Relaxed structures: Fd-3m LaMg2(111) on P63/mmc V2AlC(0001)

3 cells of LaMg2(111) on 13 of V2AlC(0001), with [11-2] along [7-5-20]; the film is strained by −3.2% and −3.2% in the plane and +2.4% along its normal. The learned potential PET-MAD placed the film on the substrate, for up to three pairs of terminations. DFT then relaxed up to 6 Å on each side of the interface, with the rest of the substrate held and the rest of the film rigid, and the same atoms of each slab alone.

The interface (26 Al, 26 C, 18 La, 36 Mg and 52 V atoms), relaxed in r2SCAN+rVV10:
158
Lattice="-2.8797 9.9757 0 -7.1993 -7.4818 0 0 0 40.32" pbc="T T F"
Al -7.198 -5.815 6.921
Al -5.758 -3.321 6.921
Al -7.198 -0.827 6.921
Al -4.318 -0.827 6.921
Al -1.438 -0.827 6.921
Al -8.638 1.667 6.921
Al -5.758 1.667 6.921
Al -2.878 1.667 6.921
Al -7.198 4.161 6.921
Al -4.318 4.161 6.921
Al -1.438 4.161 6.921
Al -5.758 6.655 6.921
Al -2.878 6.655 6.921
V -7.199 -4.155 9.125
V -4.319 -4.155 9.125
V -8.639 -1.661 9.125
V -5.759 -1.661 9.125
V -2.879 -1.661 9.125
V -7.199 0.833 9.125
V -4.319 0.833 9.125
V -1.439 0.833 9.125
V -8.639 3.327 9.125
V -5.759 3.327 9.125
V -2.879 3.327 9.125
V -4.319 5.821 9.125
V -2.879 8.315 9.125
C -7.199 -7.478 10.248
C -5.759 -4.984 10.248
C -7.199 -2.49 10.248
C -4.319 -2.49 10.248
C -8.639 0.003 10.248
C -5.759 0.003 10.248
C -2.88 0.004 10.248
C -7.199 2.497 10.248
C -4.319 2.497 10.248
C -1.44 2.497 10.248
C -5.759 4.991 10.248
C -2.88 4.991 10.248
C -4.319 7.485 10.248
V -7.199 -5.816 11.381
V -5.759 -3.323 11.381
V -7.199 -0.829 11.381
V -4.319 -0.829 11.381
V -1.44 -0.829 11.381
V -8.639 1.665 11.381
V -5.759 1.665 11.381
V -2.879 1.665 11.381
V -7.199 4.159 11.381
V -4.319 4.159 11.381
V -1.44 4.159 11.381
V -5.759 6.653 11.381
V -2.879 6.653 11.381
Al -7.199 -4.157 13.529
Al -4.32 -4.157 13.529
Al -8.639 -1.663 13.529
Al -5.76 -1.663 13.529
Al -2.88 -1.663 13.529
Al -7.199 0.831 13.529
Al -4.32 0.831 13.529
Al -1.44 0.831 13.529
Al -8.639 3.325 13.529
Al -5.76 3.325 13.529
Al -2.88 3.325 13.529
Al -4.32 5.819 13.529
Al -2.88 8.313 13.529
V -7.193 -5.831 15.678
V -5.772 -3.32 15.678
V -7.203 -0.815 15.688
V -4.332 -0.816 15.694
V -1.446 -0.838 15.692
V -2.883 1.646 15.695
V -8.638 1.672 15.682
V -5.74 1.675 15.691
V -7.189 4.172 15.676
V -4.309 4.159 15.691
V -1.437 4.158 15.684
V -5.764 6.652 15.686
V -2.88 6.654 15.685
C -5.76 -4.99 16.799
C -7.227 -2.5 16.827
C -4.363 -2.502 16.807
C -8.636 0.018 16.822
C -5.763 0.028 16.841
C -2.902 -0.02 16.846
C -10.061 2.468 16.831
C -7.183 2.533 16.802
C -4.294 2.484 16.849
C -1.412 2.457 16.803
C -5.747 5.013 16.83
C -2.866 4.976 16.826
C -4.338 7.473 16.827
V -7.186 -4.192 17.907
V -4.352 -4.166 17.912
V -2.943 -1.714 17.89
V -8.661 -1.63 17.921
V -5.821 -1.641 17.883
V -1.431 0.761 17.887
V -7.209 0.902 17.885
V -8.624 3.347 17.908
V -2.809 3.291 17.887
V -5.714 3.359 17.887
V -4.277 5.816 17.929
V -2.9 8.262 17.926
V -4.322 0.823 17.993
Mg -7.978 -2.935 20.306
Mg -4.89 -2.214 20.319
Mg -1.963 -1.189 20.313
Mg -7.268 -0.23 20.3
Mg -1.463 1.861 20.32
Mg -9.343 2.039 20.306
Mg -6.673 2.797 20.316
Mg -3.783 3.884 20.302
Mg -5.754 5.858 20.315
La -4.342 0.819 21.717
La -5.777 -5.023 22.059
La -2.896 6.634 22.114
Mg -6.698 -1.687 22.827
Mg -0.99 0.028 22.831
Mg -5.322 4.124 22.826
La -3.361 -2.498 23.503
La -7.714 1.634 23.508
La -1.96 3.339 23.499
Mg -6.968 -6.252 25.379
Mg -6.252 -3.337 25.377
Mg -8.412 -1.259 25.383
Mg -5.529 -0.433 25.379
Mg -2.653 0.404 25.383
Mg -4.812 2.482 25.377
Mg -6.972 4.561 25.383
Mg -4.089 5.386 25.379
Mg -3.373 8.301 25.377
La -3.371 -2.503 27.37
La -7.691 1.653 27.37
La -1.932 3.316 27.37
Mg -5.772 -4.998 27.968
Mg -4.332 0.821 27.968
Mg -2.892 6.64 27.968
La -6.732 -1.677 28.561
La -0.973 -0.014 28.561
La -5.293 4.142 28.561
Mg -7.446 -4.586 30.531
Mg -4.567 -3.761 30.526
Mg -3.851 -0.844 30.524
Mg -8.887 0.396 30.526
Mg -6.006 1.233 30.531
Mg -3.128 2.058 30.526
Mg -8.171 3.313 30.524
Mg -2.411 4.975 30.524
Mg -4.566 7.052 30.531
La -6.729 -1.678 32.463
La -0.969 -0.015 32.463
La -5.289 4.142 32.463
Mg -3.367 -2.505 33.19
Mg -7.686 1.652 33.19
Mg -1.927 3.314 33.19
La -5.761 -4.998 33.526
La -4.321 0.821 33.526
La -2.881 6.64 33.526

The strained slab of Fd-3m LaMg2(111) alone (18 La and 36 Mg atoms), relaxed in r2SCAN+rVV10:
54
Lattice="-2.8797 9.9757 0 -7.1993 -7.4818 0 0 0 26.88" pbc="T T F"
Mg -5.079 -2.098 6.74
Mg -9.399 2.058 6.74
Mg -3.639 3.721 6.74
Mg -7.909 -2.922 6.761
Mg -2.149 -1.259 6.761
Mg -7.198 -0.048 6.76
Mg -1.438 1.614 6.761
Mg -6.469 2.898 6.76
Mg -5.758 5.771 6.761
La -5.74 -5.023 8.79
La -4.3 0.797 8.79
La -2.86 6.616 8.79
Mg -6.738 -1.685 9.324
Mg -0.978 -0.022 9.324
Mg -5.298 4.134 9.324
La -3.419 -2.504 9.771
La -7.738 1.652 9.771
La -1.979 3.315 9.771
Mg -6.977 -6.258 11.893
Mg -6.261 -3.343 11.892
Mg -8.421 -1.264 11.897
Mg -5.537 -0.439 11.893
Mg -2.661 0.398 11.897
Mg -4.821 2.476 11.892
Mg -6.981 4.555 11.897
Mg -4.097 5.38 11.893
Mg -3.381 8.296 11.892
La -3.38 -2.509 13.885
La -7.7 1.648 13.885
La -1.94 3.31 13.885
Mg -5.781 -5.004 14.483
Mg -4.341 0.815 14.483
Mg -2.901 6.634 14.483
La -6.741 -1.683 15.075
La -0.982 -0.02 15.075
La -5.301 4.136 15.075
Mg -7.454 -4.592 17.046
Mg -4.576 -3.766 17.041
Mg -3.86 -0.849 17.038
Mg -8.896 0.39 17.041
Mg -6.014 1.227 17.046
Mg -3.136 2.053 17.041
Mg -8.179 3.307 17.038
Mg -2.42 4.97 17.038
Mg -4.574 7.046 17.046
La -6.737 -1.683 18.977
La -0.978 -0.021 18.977
La -5.298 4.136 18.977
Mg -3.375 -2.51 19.704
Mg -7.695 1.646 19.704
Mg -1.936 3.309 19.704
La -5.769 -5.004 20.04
La -4.329 0.815 20.04
La -2.889 6.634 20.04

The interface (26 Al, 26 C, 18 La, 36 Mg and 52 V atoms), relaxed in r2SCAN+rVV10:
158
Lattice="-2.8797 9.9757 0 -7.1993 -7.4818 0 0 0 40.32" pbc="T T F"
Al -7.198 -5.815 6.95
Al -5.758 -3.321 6.95
Al -7.198 -0.827 6.95
Al -4.318 -0.827 6.95
Al -1.438 -0.827 6.95
Al -8.638 1.667 6.95
Al -5.758 1.667 6.95
Al -2.878 1.667 6.95
Al -7.198 4.161 6.95
Al -4.318 4.161 6.95
Al -1.438 4.161 6.95
Al -5.758 6.655 6.95
Al -2.878 6.655 6.95
V -7.199 -4.155 9.155
V -4.319 -4.155 9.155
V -8.639 -1.661 9.155
V -5.759 -1.661 9.155
V -2.879 -1.661 9.155
V -7.199 0.833 9.155
V -4.319 0.833 9.155
V -1.439 0.833 9.155
V -8.639 3.327 9.155
V -5.759 3.327 9.155
V -2.879 3.327 9.155
V -4.319 5.821 9.155
V -2.879 8.315 9.155
C -7.199 -7.478 10.278
C -5.759 -4.984 10.278
C -7.199 -2.49 10.278
C -4.319 -2.49 10.278
C -8.639 0.003 10.278
C -5.759 0.003 10.278
C -2.88 0.004 10.278
C -7.199 2.497 10.278
C -4.319 2.497 10.278
C -1.44 2.497 10.278
C -5.759 4.991 10.278
C -2.88 4.991 10.278
C -4.319 7.485 10.278
V -7.199 -5.816 11.41
V -5.759 -3.323 11.41
V -7.199 -0.829 11.41
V -4.319 -0.829 11.41
V -1.44 -0.829 11.41
V -8.639 1.665 11.41
V -5.759 1.665 11.41
V -2.879 1.665 11.41
V -7.199 4.159 11.41
V -4.319 4.159 11.41
V -1.44 4.159 11.41
V -5.759 6.653 11.41
V -2.879 6.653 11.41
Al -7.199 -4.157 13.559
Al -4.32 -4.157 13.559
Al -8.639 -1.663 13.559
Al -5.76 -1.663 13.559
Al -2.88 -1.663 13.559
Al -7.199 0.831 13.559
Al -4.32 0.831 13.559
Al -1.44 0.831 13.559
Al -8.639 3.325 13.559
Al -5.76 3.325 13.559
Al -2.88 3.325 13.559
Al -4.32 5.819 13.559
Al -2.88 8.313 13.559
V -7.188 -5.803 15.697
V -5.762 -3.319 15.719
V -7.198 -0.828 15.728
V -4.327 -0.843 15.705
V -1.433 -0.84 15.691
V -8.621 1.664 15.704
V -5.757 1.66 15.725
V -2.893 1.668 15.695
V -7.2 4.171 15.727
V -4.33 4.157 15.726
V -1.441 4.178 15.706
V -5.751 6.652 15.726
V -2.877 6.657 15.723
C -2.881 -0.029 16.81
C -10.052 2.504 16.809
C -7.203 2.497 16.849
C -1.461 2.51 16.809
C -2.884 4.984 16.849
C -5.779 -4.963 16.859
C -7.206 -2.481 16.86
C -4.313 -2.494 16.852
C -8.622 0.005 16.865
C -5.761 -0.016 16.866
C -4.331 2.464 16.857
C -5.76 4.987 16.882
C -4.288 7.487 16.856
V -1.437 0.827 17.845
V -7.27 -4.142 17.941
V -2.848 -1.693 17.948
V -4.292 0.756 17.945
V -2.918 3.309 17.935
V -8.63 3.357 17.948
V -2.836 8.365 17.939
V -4.347 -4.139 17.96
V -8.667 -1.671 17.963
V -5.743 -1.692 17.97
V -7.183 0.857 17.972
V -5.761 3.285 17.961
V -4.296 5.831 17.965
La -1.476 0.8 20.232
La -7.309 -0.851 20.394
La -5.832 4.954 20.444
Mg -3.468 7.338 20.442
Mg -6.177 -4.146 20.47
Mg -4.963 1.705 20.453
La -3.895 -1.654 20.928
La -8.25 2.423 20.919
La -2.453 4.099 20.923
Mg -7.488 -5.446 23.182
Mg -6.774 -2.559 23.215
Mg -1.04 -0.872 23.185
Mg -8.977 -0.44 23.227
Mg -6.038 0.406 23.217
Mg -3.174 1.222 23.189
Mg -5.319 3.26 23.244
Mg -4.607 6.231 23.241
Mg -4.654 -4.61 23.251
La -3.942 -1.691 25.173
La -8.227 2.43 25.155
La -2.438 4.151 25.155
Mg -7.237 -0.87 25.799
Mg -1.477 0.792 25.799
Mg -5.797 4.949 25.799
La -6.273 -4.195 26.392
La -4.833 1.624 26.392
La -3.394 7.443 26.392
Mg -6.996 -7.105 28.385
Mg -3.396 -3.364 28.391
Mg -8.43 -2.121 28.387
Mg -5.556 -1.286 28.385
Mg -2.67 -0.458 28.387
Mg -7.716 0.793 28.391
Mg -1.956 2.455 28.391
Mg -6.99 3.698 28.387
Mg -4.116 4.533 28.385
La -6.28 -4.197 30.365
La -4.84 1.623 30.365
La -3.401 7.442 30.365
Mg -3.879 -1.705 30.92
Mg -8.198 2.451 30.92
Mg -2.439 4.114 30.92
La -7.24 -0.876 31.538
La -1.481 0.787 31.538
La -5.8 4.943 31.538
Mg -5.802 -5.874 33.433
Mg -7.97 -3.778 33.436
Mg -5.069 -2.95 33.437
Mg -2.21 -2.116 33.436
Mg -4.363 -0.055 33.433
Mg -9.389 1.206 33.437
Mg -6.53 2.041 33.436
Mg -3.63 2.869 33.437
Mg -2.923 5.764 33.433

The strained slab of Fd-3m LaMg2(111) alone (18 La and 36 Mg atoms), relaxed in r2SCAN+rVV10:
54
Lattice="-2.8797 9.9757 0 -7.1993 -7.4818 0 0 0 26.88" pbc="T T F"
La -7.282 -0.847 6.756
La -1.506 0.807 6.756
La -5.835 4.969 6.757
Mg -6.3 -4.178 7.172
Mg -4.858 1.639 7.174
Mg -3.422 7.458 7.175
La -3.914 -1.683 7.893
La -8.234 2.476 7.893
La -2.471 4.138 7.893
Mg -7.519 -5.422 9.801
Mg -4.628 -4.593 9.802
Mg -6.799 -2.511 9.799
Mg -1.039 -0.849 9.801
Mg -8.948 -0.437 9.803
Mg -6.08 0.398 9.8
Mg -3.188 1.225 9.801
Mg -5.359 3.307 9.8
Mg -4.64 6.216 9.801
La -3.926 -1.679 11.822
La -8.246 2.477 11.822
La -2.486 4.139 11.821
Mg -7.249 -0.857 12.392
Mg -1.49 0.805 12.392
Mg -5.809 4.962 12.392
La -6.286 -4.182 12.985
La -4.846 1.637 12.985
La -3.406 7.456 12.985
Mg -7.008 -7.092 14.978
Mg -3.409 -3.351 14.984
Mg -8.442 -2.108 14.98
Mg -5.568 -1.273 14.978
Mg -2.683 -0.445 14.98
Mg -7.728 0.806 14.984
Mg -1.969 2.468 14.984
Mg -7.002 3.712 14.98
Mg -4.128 4.546 14.978
La -6.293 -4.183 16.958
La -4.853 1.636 16.958
La -3.413 7.455 16.958
Mg -3.891 -1.692 17.513
Mg -8.21 2.464 17.513
Mg -2.451 4.127 17.513
La -7.252 -0.863 18.131
La -1.493 0.8 18.131
La -5.813 4.956 18.131
Mg -5.815 -5.861 20.026
Mg -7.982 -3.765 20.029
Mg -5.082 -2.937 20.03
Mg -2.223 -2.103 20.029
Mg -4.375 -0.042 20.026
Mg -9.402 1.219 20.03
Mg -6.542 2.054 20.029
Mg -3.642 2.882 20.03
Mg -2.935 5.777 20.026

The interface (26 Al, 26 C, 18 La, 36 Mg and 52 V atoms), relaxed in r2SCAN+rVV10:
158
Lattice="-2.8797 9.9757 0 -7.1993 -7.4818 0 0 0 40.32" pbc="T T F"
V -7.2 -5.821 6.96
V -5.761 -3.327 6.96
V -7.2 -0.833 6.96
V -4.321 -0.833 6.96
V -1.441 -0.833 6.96
V -8.64 1.661 6.96
V -5.761 1.661 6.96
V -2.881 1.661 6.96
V -7.2 4.155 6.96
V -4.321 4.155 6.96
V -1.441 4.155 6.96
V -5.761 6.649 6.96
V -2.881 6.649 6.96
C -5.759 -4.989 8.024
C -7.199 -2.495 8.024
C -4.319 -2.495 8.024
C -8.639 -0.001 8.024
C -5.759 -0.001 8.024
C -2.879 -0.001 8.024
C 0 -0.001 8.024
C -7.199 2.493 8.024
C -4.319 2.493 8.024
C -1.44 2.493 8.024
C -5.759 4.987 8.024
C -2.879 4.987 8.024
C -4.319 7.481 8.024
V -7.197 -4.157 9.159
V -4.317 -4.157 9.159
V -8.637 -1.663 9.159
V -5.757 -1.663 9.159
V -2.877 -1.663 9.159
V -7.197 0.831 9.159
V -4.317 0.831 9.159
V -1.438 0.831 9.159
V -8.637 3.325 9.159
V -5.757 3.325 9.159
V -2.877 3.325 9.159
V -4.317 5.819 9.159
V -2.877 8.312 9.159
Al -7.199 -5.819 11.31
Al -5.759 -3.325 11.31
Al -7.199 -0.831 11.31
Al -4.32 -0.831 11.31
Al -1.44 -0.831 11.31
Al -8.639 1.663 11.31
Al -5.76 1.663 11.31
Al -2.88 1.663 11.31
Al -7.199 4.156 11.31
Al -4.32 4.156 11.31
Al -1.44 4.157 11.31
Al -5.76 6.65 11.31
Al -2.88 6.651 11.31
V -7.202 -4.148 13.45
V -2.89 -1.677 13.447
V -1.444 0.828 13.436
V -8.628 3.322 13.446
V -2.889 3.334 13.446
V -2.872 8.306 13.45
V -4.316 -4.158 13.464
V -8.646 -1.655 13.472
V -5.767 -1.672 13.472
V -7.191 0.828 13.473
V -4.33 0.822 13.452
V -5.764 3.327 13.463
V -4.324 5.813 13.463
C -7.192 -7.474 14.559
C -5.747 -4.98 14.569
C -7.214 -2.49 14.604
C -4.327 -2.507 14.6
C -8.632 0.012 14.604
C -5.754 -0.011 14.604
C -2.88 -0.009 14.564
C -7.185 2.498 14.598
C -4.331 2.501 14.57
C -1.449 2.498 14.56
C -5.759 4.989 14.6
C -2.89 5.003 14.598
C -4.321 7.47 14.569
V -7.185 -5.798 15.653
V -5.783 -3.333 15.732
V -7.198 -0.827 15.73
V -4.301 -0.85 15.707
V -1.429 -0.849 15.654
V -8.633 1.695 15.703
V -5.737 1.654 15.733
V -2.9 1.668 15.656
V -7.203 4.167 15.715
V -4.321 4.151 15.715
V -1.468 4.152 15.702
V -5.75 6.653 15.716
V -2.881 6.681 15.73
Al -1.431 0.824 17.542
Al -7.417 -4.13 17.924
Al -4.393 -4.049 17.868
Al -8.693 -1.655 17.865
Al -5.756 -1.713 17.884
Al -2.716 -1.679 17.904
Al -4.242 0.635 17.936
Al -7.162 0.874 17.873
Al -5.812 3.219 17.871
Al -2.978 3.196 17.916
Al -8.702 3.482 17.91
Al -4.201 5.828 17.875
Al -2.743 8.479 17.936
La -1.476 0.867 20.356
La -5.779 4.987 20.433
Mg -6.144 -4.177 20.465
La -7.234 -0.816 20.501
Mg -4.826 1.77 20.47
Mg -3.458 7.426 20.475
La -4.014 -1.57 20.865
La -8.139 2.289 20.86
La -2.216 4.296 20.864
Mg -7.397 -5.41 23.235
Mg -0.969 -0.854 23.234
Mg -4.56 -4.588 23.279
Mg -6.682 -2.525 23.281
Mg -8.903 -0.414 23.307
Mg -5.962 0.446 23.281
Mg -3.115 1.271 23.251
Mg -5.244 3.319 23.269
Mg -4.552 6.254 23.273
La -3.837 -1.65 25.229
La -8.155 2.489 25.212
La -2.386 4.146 25.219
Mg -7.153 -0.841 25.845
Mg -1.394 0.822 25.845
Mg -5.713 4.978 25.845
La -6.189 -4.166 26.438
La -4.75 1.653 26.438
La -3.31 7.473 26.438
Mg -6.912 -7.076 28.431
Mg -3.312 -3.335 28.437
Mg -8.346 -2.091 28.433
Mg -5.472 -1.257 28.431
Mg -2.587 -0.429 28.433
Mg -7.632 0.822 28.437
Mg -1.873 2.485 28.437
Mg -6.906 3.728 28.433
Mg -4.032 4.563 28.431
La -6.197 -4.167 30.411
La -4.757 1.652 30.411
La -3.317 7.471 30.411
Mg -3.795 -1.676 30.966
Mg -8.114 2.481 30.966
Mg -2.355 4.143 30.966
La -7.156 -0.847 31.584
La -1.397 0.816 31.584
La -5.716 4.973 31.584
Mg -5.719 -5.845 33.479
Mg -7.886 -3.749 33.482
Mg -4.986 -2.921 33.483
Mg -2.127 -2.086 33.482
Mg -4.279 -0.026 33.479
Mg -9.305 1.236 33.483
Mg -6.446 2.07 33.482
Mg -3.546 2.898 33.483
Mg -2.839 5.793 33.479
